Relaxed structures from a DFT study of atomic F adsorbed on bare GaN(10-10)

They can include metastable forms and reference structures, such as a clean host or a free molecule. Learned potentials proposed many of the starting structures, and made any amorphous part.

A slab (FGa48N48, net moment 1 μB), relaxed in r2SCAN+rVV10 with the first 48 atoms held:
97
Lattice="10.8451 0 0 -4.9375 9.0948 0 0 0 26" pbc="T T F"
N 8.517 0.959 5
N 0.464 2.475 5
N 3.256 3.991 5
N 6.048 5.507 5
N -2.005 7.022 5
N 0.787 8.538 5
Ga 1.319 0.9 5.248
Ga 4.111 2.416 5.248
Ga 6.903 3.932 5.249
Ga -1.15 5.448 5.248
Ga 1.642 6.963 5.248
Ga 4.434 8.479 5.248
Ga 6.825 0.746 5.797
Ga -1.228 2.262 5.797
Ga 1.564 3.777 5.797
Ga 4.356 5.293 5.797
Ga -3.697 6.809 5.797
Ga -0.904 8.325 5.797
N 3.105 0.939 5.881
N 5.897 2.455 5.882
N -2.155 3.97 5.882
N 0.637 5.486 5.881
N 3.429 7.002 5.881
N -4.624 8.518 5.881
N 7.118 0.207 7.729
N -0.935 1.723 7.729
N 1.857 3.238 7.729
N 4.649 4.754 7.729
N -3.404 6.27 7.729
N -0.612 7.786 7.729
Ga -0.011 0.02 7.779
Ga 2.781 1.536 7.779
Ga 5.574 3.052 7.779
Ga -2.48 4.567 7.779
Ga 0.313 6.083 7.779
Ga 3.105 7.599 7.779
N 1.699 0.199 8.649
Ga 8.215 1.515 8.622
N 4.491 1.715 8.649
Ga 0.163 3.03 8.622
N 7.283 3.232 8.65
Ga 2.955 4.546 8.622
N -0.769 4.747 8.649
Ga 5.747 6.062 8.622
N 2.023 6.262 8.649
Ga -2.306 7.577 8.622
N 4.815 7.778 8.649
Ga 0.486 9.093 8.622
Ga 1.394 0.761 10.495
N 8.517 0.954 10.481
Ga 4.197 2.276 10.501
N 0.465 2.474 10.482
Ga 6.976 3.794 10.508
N 3.261 3.989 10.482
Ga -1.073 5.306 10.509
N 6.052 5.512 10.482
Ga 1.719 6.827 10.508
N -2.003 7.02 10.475
Ga 4.505 8.331 10.501
N 0.781 8.538 10.482
Ga 9.591 2.303 11.341
Ga 1.545 3.822 11.341
Ga 6.803 0.776 11.353
N 3.09 0.956 11.387
N 5.882 2.481 11.403
N 8.671 3.997 11.395
Ga 4.345 5.329 11.353
N 0.625 5.517 11.395
Ga -3.691 6.832 11.379
N 3.416 7.029 11.403
Ga -0.926 8.333 11.379
N -4.63 8.54 11.388
N 9.919 1.694 13.241
N 1.877 3.216 13.241
N -3.388 6.256 13.241
N -0.608 7.765 13.241
N 7.13 0.182 13.251
Ga 2.851 1.551 13.265
Ga 5.593 3.025 13.34
Ga 8.37 4.546 13.334
N 4.665 4.731 13.251
Ga 0.329 6.068 13.334
Ga 3.118 7.568 13.34
Ga 5.846 9.064 13.265
N 1.732 0.14 13.888
Ga 5.34 0.124 13.888
Ga 8.131 1.661 13.882
Ga 0.081 3.181 13.851
Ga 2.879 4.698 13.881
Ga 5.688 6.201 13.889
N 4.495 1.714 14.135
N 7.282 3.234 14.13
N -0.768 4.745 14.089
N 2.022 6.266 14.13
N 4.815 7.775 14.135
Ga -2.297 7.559 14.166
F -2.139 7.259 15.893
